Relaxed crystal structures

CuCd2Se2I (P3m1), relaxed in r2SCAN:
{"group": "P3m1", "cell": {"a": 4.326, "c": 10.583}, "sites": [["Cu", "1a", 0, 0, 0], ["Se", "1a", 0, 0, 0.222], ["Cd", "1b", "1/3", "2/3", 0.3001], ["Se", "1b", "1/3", "2/3", 0.5573], ["Cd", "1c", "2/3", "1/3", 0.6341], ["I", "1c", "2/3", "1/3", 0.9094]]}

CuZn2S2I (P3m1), relaxed in r2SCAN:
{"group": "P3m1", "cell": {"a": 3.918, "c": 9.893}, "sites": [["Cu", "1a", 0, 0, 0], ["S", "1a", 0, 0, 0.2216], ["Zn", "1b", "1/3", "2/3", 0.2865], ["S", "1b", "1/3", "2/3", 0.5304], ["Zn", "1c", "2/3", "1/3", 0.5942], ["I", "1c", "2/3", "1/3", 0.869]]}

CuZn2Te2I (P3m1), relaxed in r2SCAN:
{"group": "P3m1", "cell": {"a": 4.307, "c": 10.577}, "sites": [["Cu", "1a", 0, 0, 0], ["Te", "1a", 0, 0, 0.2378], ["Zn", "1b", "1/3", "2/3", 0.3177], ["Te", "1b", "1/3", "2/3", 0.5736], ["Zn", "1c", "2/3", "1/3", 0.6505], ["I", "1c", "2/3", "1/3", 0.908]]}

CuZn2Te2I (P3m1), relaxed in HSEsol:
{"group": "P3m1", "cell": {"a": 4.278, "c": 10.496}, "sites": [["Cu", "1a", 0, 0, 0], ["Te", "1a", 0, 0, 0.2398], ["Zn", "1b", "1/3", "2/3", 0.3197], ["Te", "1b", "1/3", "2/3", 0.5755], ["Zn", "1c", "2/3", "1/3", 0.6528], ["I", "1c", "2/3", "1/3", 0.9094]]}
